Relaxed structures from a DFT study of interstitial Mg at the 90° Shockley partial in Si (Fd-3m)

They can include metastable forms and reference structures, such as a clean host or a free molecule. Learned potentials proposed many of the starting structures, and made any amorphous part.

The defect in the dipole's cell (MgSi576, charge +2), relaxed in r2SCAN:
577
Lattice="18.8602 -18.9094 0.0129 21.0645 18.9094 -0.0214 0 0 15.3992" pbc="T T T"
Si 19.646 -16.151 0.019
Si 21.834 -15.35 0.019
Si 15.081 -12.99 0.017
Si 21.741 -12.993 0.014
Si 17.302 -12.199 0.017
Si 23.925 -12.166 0.013
Si 10.552 -9.854 0.018
Si 17.264 -9.835 0.014
Si 23.898 -9.825 0.01
Si 19.49 -9.054 0.012
Si 19.514 -6.695 0.013
Si 26.123 -6.708 0.004
Si 28.34 -5.955 0.029
Si 8.26 -5.88 0.011
Si 15.071 -5.895 0.006
Si 21.741 -5.911 0.01
Si 21.835 -3.553 0.011
Si 15.165 -3.529 0.005
Si 3.681 -2.757 0.02
Si 17.438 -2.756 0.005
Si 24.072 -2.775 0.009
Si 17.73 -0.407 0.014
Si 1.085 0.396 0.03
Si 19.968 0.399 -0.003
Si 20.252 2.748 0.006
Si 26.97 2.708 0.023
Si 34.049 2.704 0.035
Si 7.341 2.789 0.002
Si 13.744 2.895 0.017
Si 15.952 3.607 0.007
Si 22.501 3.55 0.007
Si 36.252 3.556 0.008
Si 16.014 5.942 0.01
Si 22.611 5.908 0.004
Si 29.362 5.867 0.022
Si 18.224 6.713 0.004
Si 24.854 6.684 0.009
Si 31.621 6.653 0.005
Si 11.645 9.059 -0.008
Si 18.247 9.059 0.005
Si 24.892 9.051 0.003
Si 13.849 9.824 0.025
Si 27.126 9.835 0.017
Si 20.454 9.851 -0.001
Si 20.422 12.206 -0.004
Si 27.103 12.21 0.002
Si 16.021 12.942 -0.012
Si 22.631 12.995 -0.005
Si 22.538 15.354 -0.007
Si 18.108 16.133 -0.012
Si 28.398 -3.611 0.061
Si 3.351 -0.399 0.081
Si 7.631 0.427 0.072
Si 29.36 3.469 0.085
Si 13.828 12.157 0.06
Si 30.602 -2.852 0.155
Si 13.348 0.613 0.263
Si 31.142 -0.609 0.669
Si 11.135 0.616 1.254
Si 33.348 -0.603 1.665
Si 11.719 -3.422 1.806
Si 10.579 2.867 1.76
Si 16.338 -16.146 1.947
Si 18.536 -15.343 1.945
Si 18.428 -12.988 1.94
Si 25.026 -12.963 1.924
Si 13.906 -12.25 1.939
Si 20.635 -12.199 1.937
Si 13.896 -9.858 1.931
Si 20.598 -9.844 1.934
Si 27.187 -9.824 1.909
Si 16.136 -9.061 1.94
Si 29.406 -9.105 1.929
Si 9.434 -9.035 1.945
Si 22.806 -9.047 1.936
Si 29.404 -6.786 1.94
Si 16.165 -6.685 1.942
Si 22.83 -6.698 1.934
Si 9.436 -6.631 1.931
Si 18.411 -5.909 1.939
Si 25.046 -5.92 1.929
Si 11.688 -5.82 1.87
Si 25.132 -3.568 1.935
Si 4.835 -3.533 1.949
Si 18.51 -3.546 1.941
Si 33.751 -2.894 1.929
Si 20.761 -2.757 1.934
Si 14.056 -2.7 1.909
Si 21.03 -0.405 1.915
Si 27.618 -0.445 1.904
Si 23.3 0.386 1.877
Si 37.712 0.403 1.914
Si 23.598 2.735 1.921
Si 4.078 2.759 1.934
Si 16.964 2.757 1.937
Si 32.748 3.395 1.935
Si 19.189 3.55 1.934
Si 6.229 3.605 1.905
Si 12.713 3.73 1.922
Si 32.729 5.808 1.926
Si 19.294 5.904 1.929
Si 25.988 5.886 1.923
Si 12.735 6.037 1.932
Si 14.949 6.74 1.935
Si 21.517 6.701 1.93
Si 8.343 6.763 1.863
Si 28.269 9.04 1.939
Si 14.954 9.068 1.946
Si 21.554 9.061 1.927
Si 17.152 9.85 1.929
Si 23.778 9.848 1.927
Si 17.118 12.193 1.928
Si 23.756 12.213 1.923
Si 19.31 12.989 1.922
Si 25.979 13.011 1.928
Si 19.213 15.339 1.915
Si 21.399 16.142 1.915
Si 21.084 18.5 1.925
Si 31.592 -6.011 2.02
Si 27.349 -2.8 1.969
Si 7.058 -2.706 1.956
Si 14.527 -0.372 2.01
Si 4.481 0.413 2.001
Si 16.744 0.403 1.962
Si 25.882 3.511 1.978
Si 28.251 6.64 1.971
Si 31.577 -3.685 2.091
Si 6.794 -0.34 2.107
Si 30.404 2.637 2.054
Si 29.812 0.334 2.328
Si 11.233 -0.341 3.462
Si 34.257 0.339 3.682
Si 9.47 3.681 3.695
Si 26.089 -9.076 3.84
Si 12.78 -9.028 3.847
Si 12.792 -6.628 3.825
Si 10.659 -2.647 3.754
Si 24.287 -0.413 3.828
Si 36.57 -0.418 3.785
Si 1.105 0.404 3.845
Si 26.502 0.365 3.783
Si 33.997 2.704 3.832
Si 13.685 2.783 3.827
Si 36.22 3.536 3.836
Si 22.624 5.908 3.848
Si 9.451 6.005 3.765
Si 24.87 6.688 3.85
Si 24.91 9.065 3.846
Si 20.413 12.196 3.848
Si 27.147 12.256 3.847
Si 22.62 12.985 3.846
Si 22.52 15.341 3.84
Si 18.11 16.145 3.838
Si 19.653 -16.147 3.87
Si 21.838 -15.343 3.871
Si 15.071 -13.009 3.859
Si 21.737 -12.994 3.863
Si 17.294 -12.212 3.861
Si 23.929 -12.198 3.858
Si 10.551 -9.865 3.864
Si 23.89 -9.855 3.856
Si 17.264 -9.848 3.859
Si 19.489 -9.062 3.859
Si 19.518 -6.703 3.857
Si 26.091 -6.749 3.853
Si 28.306 -6.049 3.856
Si 15.054 -5.869 3.864
Si 21.742 -5.91 3.857
Si 8.323 -5.801 3.864
Si 28.332 -3.742 3.872
Si 21.841 -3.555 3.853
Si 34.819 -3.61 3.881
Si 15.124 -3.492 3.87
Si 8.311 -3.386 3.854
Si 3.656 -2.767 3.864
Si 24.067 -2.767 3.852
Si 17.417 -2.743 3.868
Si 3.337 -0.407 3.87
Si 17.716 -0.394 3.923
Si 13.429 0.426 3.901
Si 19.987 0.397 3.875
Si 20.265 2.748 3.855
Si 26.996 2.687 3.894
Si 7.297 2.891 3.856
Si 22.514 3.545 3.851
Si 15.9 3.556 3.857
Si 29.363 5.827 3.92
Si 15.991 5.908 3.859
Si 31.614 6.641 3.857
Si 18.206 6.691 3.853
Si 11.643 6.77 3.853
Si 18.236 9.041 3.85
Si 11.64 9.089 3.861
Si 13.855 9.817 3.878
Si 20.443 9.84 3.852
Si 27.15 9.864 3.857
Si 13.841 12.141 3.91
Si 16.019 12.957 3.862
Si 30.464 -2.873 4.026
Si 29.328 3.43 3.988
Si 7.705 0.601 4.123
Si 29.908 -0.624 4.536
Si 9.908 0.607 5.124
Si 27.693 -0.625 5.522
Si 10.447 2.85 5.628
Si 11.709 -3.432 5.739
Si 33.417 -0.433 5.714
Si 37.701 0.395 5.704
Si 8.358 6.745 5.714
Si 21.106 18.508 5.742
Si 16.307 -16.155 5.785
Si 18.514 -15.356 5.792
Si 18.417 -12.998 5.789
Si 25.025 -12.947 5.796
Si 13.947 -12.202 5.783
Si 20.626 -12.209 5.788
Si 20.587 -9.854 5.786
Si 13.918 -9.827 5.77
Si 27.195 -9.832 5.76
Si 22.795 -9.064 5.78
Si 29.399 -9.069 5.795
Si 9.431 -9.043 5.789
Si 16.153 -9.046 5.781
Si 16.18 -6.68 5.778
Si 22.813 -6.719 5.782
Si 29.397 -6.747 5.804
Si 9.435 -6.642 5.785
Si 25.024 -5.951 5.776
Si 31.6 -6.003 5.844
Si 18.424 -5.907 5.781
Si 11.682 -5.829 5.763
Si 4.819 -3.55 5.78
Si 25.084 -3.616 5.779
Si 18.527 -3.548 5.78
Si 27.292 -2.905 5.771
Si 20.777 -2.754 5.78
Si 33.705 -2.794 5.784
Si 7.028 -2.709 5.77
Si 14.016 -2.694 5.818
Si 21.057 -0.405 5.791
Si 4.32 0.406 5.821
Si 16.584 0.409 5.846
Si 23.294 0.401 5.772
Si 23.595 2.749 5.78
Si 4.083 2.771 5.782
Si 16.951 2.75 5.784
Si 19.184 3.543 5.776
Si 25.867 3.531 5.781
Si 32.867 3.514 5.785
Si 6.239 3.628 5.8
Si 12.659 3.583 5.754
Si 12.704 5.927 5.763
Si 19.292 5.901 5.777
Si 25.975 5.897 5.78
Si 32.792 5.886 5.774
Si 14.915 6.697 5.785
Si 21.519 6.692 5.773
Si 28.229 6.67 5.81
Si 14.937 9.037 5.799
Si 21.553 9.052 5.773
Si 28.261 9.055 5.787
Si 17.143 9.818 5.776
Si 23.778 9.836 5.772
Si 17.121 12.16 5.772
Si 23.751 12.201 5.768
Si 19.305 12.988 5.771
Si 25.972 12.995 5.77
Si 19.217 15.344 5.765
Si 21.405 16.146 5.766
Si 31.581 -3.68 5.897
Si 6.528 -0.375 5.883
Si 14.262 -0.333 5.947
Si 30.646 2.679 5.889
Si 31.233 0.372 6.174
Si 9.814 -0.373 7.309
Si 26.768 0.325 7.531
Si 10.408 -2.68 7.596
Si 24.446 -0.418 7.636
Si 34.524 0.372 7.599
Si 9.466 3.674 7.587
Si 9.443 5.996 7.641
Si 19.647 -16.151 7.716
Si 21.834 -15.349 7.718
Si 15.079 -12.993 7.712
Si 21.741 -12.993 7.713
Si 17.299 -12.2 7.715
Si 23.925 -12.164 7.712
Si 10.553 -9.858 7.715
Si 17.264 -9.835 7.712
Si 23.899 -9.823 7.708
Si 19.49 -9.053 7.711
Si 12.789 -9.048 7.696
Si 26.106 -9.044 7.685
Si 12.815 -6.663 7.674
Si 19.517 -6.693 7.711
Si 26.125 -6.705 7.7
Si 8.26 -5.881 7.709
Si 15.07 -5.895 7.705
Si 21.744 -5.906 7.708
Si 28.337 -5.939 7.723
Si 28.383 -3.593 7.73
Si 34.81 -3.634 7.683
Si 8.186 -3.508 7.698
Si 15.165 -3.529 7.704
Si 21.846 -3.548 7.708
Si 3.681 -2.758 7.719
Si 17.438 -2.756 7.704
Si 24.08 -2.759 7.698
Si 17.732 -0.407 7.712
Si 36.731 -0.412 7.661
Si 1.085 0.396 7.728
Si 19.97 0.399 7.692
Si 20.252 2.747 7.705
Si 27.037 2.683 7.65
Si 34.029 2.706 7.706
Si 7.342 2.789 7.701
Si 13.744 2.895 7.716
Si 29.339 3.439 7.739
Si 22.5 3.548 7.699
Si 15.953 3.607 7.707
Si 36.236 3.553 7.702
Si 29.37 5.836 7.718
Si 16.014 5.942 7.709
Si 22.613 5.906 7.703
Si 11.647 6.737 7.682
Si 18.224 6.714 7.703
Si 24.856 6.684 7.701
Si 31.616 6.651 7.695
Si 11.645 9.058 7.689
Si 18.247 9.059 7.705
Si 24.892 9.051 7.703
Si 13.848 9.825 7.725
Si 27.127 9.834 7.711
Si 20.454 9.851 7.698
Si 20.422 12.206 7.695
Si 27.104 12.209 7.7
Si 16.021 12.941 7.688
Si 22.631 12.995 7.695
Si 22.538 15.353 7.692
Si 18.107 16.133 7.689
Si 3.35 -0.399 7.78
Si 7.631 0.427 7.771
Si 13.828 12.158 7.756
Si 30.594 -2.856 7.854
Si 13.348 0.613 7.962
Si 31.142 -0.616 8.358
Si 11.135 0.616 8.954
Si 33.345 -0.605 9.356
Si 11.719 -3.421 9.505
Si 10.579 2.867 9.46
Si 16.338 -16.146 9.635
Si 18.536 -15.343 9.642
Si 18.429 -12.987 9.637
Si 25.026 -12.963 9.622
Si 13.907 -12.249 9.635
Si 20.635 -12.199 9.636
Si 13.897 -9.857 9.628
Si 20.598 -9.843 9.632
Si 27.187 -9.825 9.606
Si 16.137 -9.06 9.638
Si 29.406 -9.105 9.625
Si 9.435 -9.034 9.64
Si 22.806 -9.047 9.634
Si 29.403 -6.787 9.627
Si 16.165 -6.684 9.64
Si 22.83 -6.697 9.632
Si 9.437 -6.63 9.629
Si 18.412 -5.909 9.637
Si 25.046 -5.919 9.624
Si 11.688 -5.82 9.568
Si 25.131 -3.567 9.624
Si 4.835 -3.533 9.648
Si 18.512 -3.545 9.64
Si 33.752 -2.895 9.627
Si 20.762 -2.755 9.628
Si 14.056 -2.7 9.607
Si 21.032 -0.404 9.611
Si 27.613 -0.438 9.574
Si 23.303 0.386 9.552
Si 37.716 0.403 9.611
Si 23.599 2.735 9.615
Si 4.078 2.759 9.633
Si 16.964 2.757 9.637
Si 32.753 3.395 9.621
Si 19.19 3.55 9.632
Si 25.883 3.511 9.554
Si 6.229 3.605 9.604
Si 12.713 3.73 9.621
Si 32.731 5.809 9.614
Si 19.294 5.904 9.629
Si 25.987 5.886 9.619
Si 12.735 6.036 9.631
Si 28.25 6.644 9.646
Si 14.949 6.74 9.635
Si 21.517 6.701 9.626
Si 8.343 6.763 9.562
Si 28.269 9.043 9.636
Si 14.954 9.067 9.645
Si 21.554 9.061 9.626
Si 17.152 9.849 9.629
Si 23.779 9.847 9.625
Si 17.118 12.192 9.626
Si 23.756 12.212 9.623
Si 19.31 12.988 9.622
Si 25.979 13.01 9.625
Si 19.214 15.338 9.613
Si 21.399 16.142 9.615
Si 21.086 18.5 9.625
Si 31.592 -6.017 9.722
Si 27.347 -2.796 9.654
Si 7.058 -2.706 9.656
Si 14.527 -0.372 9.709
Si 4.481 0.413 9.7
Si 16.743 0.403 9.659
Si 30.41 2.634 9.71
Si 31.579 -3.69 9.78
Si 6.794 -0.34 9.806
Si 29.807 0.334 10.017
Si 11.233 -0.341 11.161
Si 34.264 0.334 11.368
Si 26.479 0.358 11.448
Si 9.47 3.681 11.395
Si 26.089 -9.08 11.539
Si 12.783 -9.024 11.545
Si 26.087 -6.753 11.548
Si 12.793 -6.625 11.524
Si 28.33 -3.761 11.547
Si 24.065 -2.77 11.542
Si 10.659 -2.647 11.453
Si 24.258 -0.412 11.52
Si 36.577 -0.42 11.482
Si 1.107 0.404 11.545
Si 26.937 2.734 11.527
Si 34.02 2.7 11.503
Si 13.685 2.783 11.527
Si 22.515 3.547 11.542
Si 36.237 3.539 11.531
Si 22.622 5.909 11.547
Si 9.451 6.005 11.464
Si 24.868 6.687 11.543
Si 31.627 6.65 11.548
Si 24.91 9.065 11.546
Si 20.414 12.196 11.547
Si 27.147 12.258 11.546
Si 22.621 12.985 11.546
Si 22.521 15.341 11.54
Si 18.113 16.144 11.537
Si 19.653 -16.147 11.568
Si 21.838 -15.344 11.569
Si 15.074 -13.005 11.555
Si 21.737 -12.994 11.562
Si 17.298 -12.211 11.56
Si 23.929 -12.199 11.557
Si 10.553 -9.856 11.562
Si 23.889 -9.857 11.555
Si 17.265 -9.847 11.558
Si 19.49 -9.062 11.557
Si 19.517 -6.703 11.556
Si 28.308 -6.068 11.551
Si 15.055 -5.868 11.563
Si 21.742 -5.911 11.555
Si 8.323 -5.8 11.563
Si 21.837 -3.556 11.551
Si 34.821 -3.611 11.576
Si 15.124 -3.491 11.569
Si 8.311 -3.386 11.554
Si 3.657 -2.767 11.564
Si 17.417 -2.743 11.566
Si 3.338 -0.407 11.57
Si 17.715 -0.393 11.62
Si 13.43 0.426 11.601
Si 19.985 0.397 11.568
Si 20.265 2.748 11.555
Si 7.297 2.891 11.556
Si 29.373 3.489 11.631
Si 15.9 3.556 11.557
Si 15.991 5.907 11.559
Si 29.361 5.879 11.615
Si 18.206 6.691 11.552
Si 11.643 6.77 11.552
Si 18.236 9.041 11.55
Si 11.64 9.089 11.559
Si 13.856 9.814 11.578
Si 20.443 9.84 11.551
Si 27.148 9.866 11.553
Si 13.844 12.137 11.609
Si 16.02 12.955 11.562
Si 30.463 -2.903 11.729
Si 7.705 0.601 11.823
Si 29.906 -0.641 12.23
Si 9.908 0.607 12.824
Si 27.603 -0.766 13.18
Si 10.446 2.85 13.328
Si 11.709 -3.431 13.439
Si 33.432 -0.432 13.403
Si 37.703 0.395 13.403
Si 8.358 6.744 13.414
Si 21.108 18.508 13.442
Si 16.312 -16.156 13.486
Si 18.518 -15.356 13.491
Si 18.417 -12.998 13.489
Si 25.025 -12.947 13.496
Si 13.963 -12.191 13.483
Si 20.626 -12.211 13.488
Si 20.585 -9.857 13.486
Si 13.922 -9.818 13.47
Si 27.195 -9.833 13.46
Si 22.793 -9.072 13.48
Si 29.401 -9.073 13.495
Si 9.434 -9.04 13.489
Si 16.158 -9.043 13.481
Si 29.399 -6.751 13.504
Si 16.18 -6.677 13.478
Si 22.804 -6.728 13.482
Si 9.435 -6.639 13.485
Si 25.016 -5.971 13.476
Si 31.603 -6.009 13.543
Si 18.424 -5.907 13.481
Si 11.683 -5.828 13.463
Si 4.819 -3.55 13.48
Si 25.049 -3.639 13.478
Si 18.524 -3.549 13.479
Si 27.283 -3.033 13.486
Si 20.774 -2.756 13.479
Si 33.708 -2.797 13.481
Si 7.028 -2.708 13.47
Si 14.016 -2.694 13.518
Si 21.042 -0.406 13.489
Si 4.32 0.406 13.521
Si 16.584 0.409 13.545
Si 23.277 0.403 13.466
Mg 28.438 1.623 13.467
Si 23.581 2.749 13.48
Si 4.082 2.77 13.482
Si 16.951 2.75 13.484
Si 19.185 3.542 13.476
Si 25.854 3.541 13.484
Si 6.239 3.627 13.5
Si 12.659 3.583 13.454
Si 32.981 3.551 13.483
Si 12.704 5.928 13.462
Si 19.291 5.901 13.476
Si 25.972 5.91 13.481
Si 32.802 5.915 13.475
Si 14.915 6.696 13.485
Si 21.518 6.692 13.473
Si 28.222 6.685 13.512
Si 14.937 9.035 13.499
Si 21.553 9.052 13.473
Si 28.259 9.069 13.488
Si 17.143 9.818 13.476
Si 23.778 9.836 13.472
Si 17.122 12.159 13.472
Si 23.751 12.201 13.468
Si 19.306 12.987 13.471
Si 25.972 12.995 13.47
Si 19.219 15.344 13.465
Si 21.406 16.145 13.466
Si 31.586 -3.685 13.604
Si 6.528 -0.374 13.583
Si 14.263 -0.333 13.647
Si 30.763 2.761 13.61
Si 31.243 0.378 13.879
Si 9.814 -0.373 15.008
Si 10.409 -2.68 15.296
Si 24.393 -0.43 15.338
Si 26.717 0.284 15.276
Si 34.523 0.369 15.301
Si 9.466 3.674 15.287
Si 9.443 5.996 15.341
Si 12.79 -9.048 15.398
Si 26.106 -9.048 15.386
Si 12.814 -6.662 15.375
Si 34.811 -3.632 15.385
Si 8.186 -3.508 15.398
Si 36.733 -0.413 15.36
Si 11.647 6.737 15.383
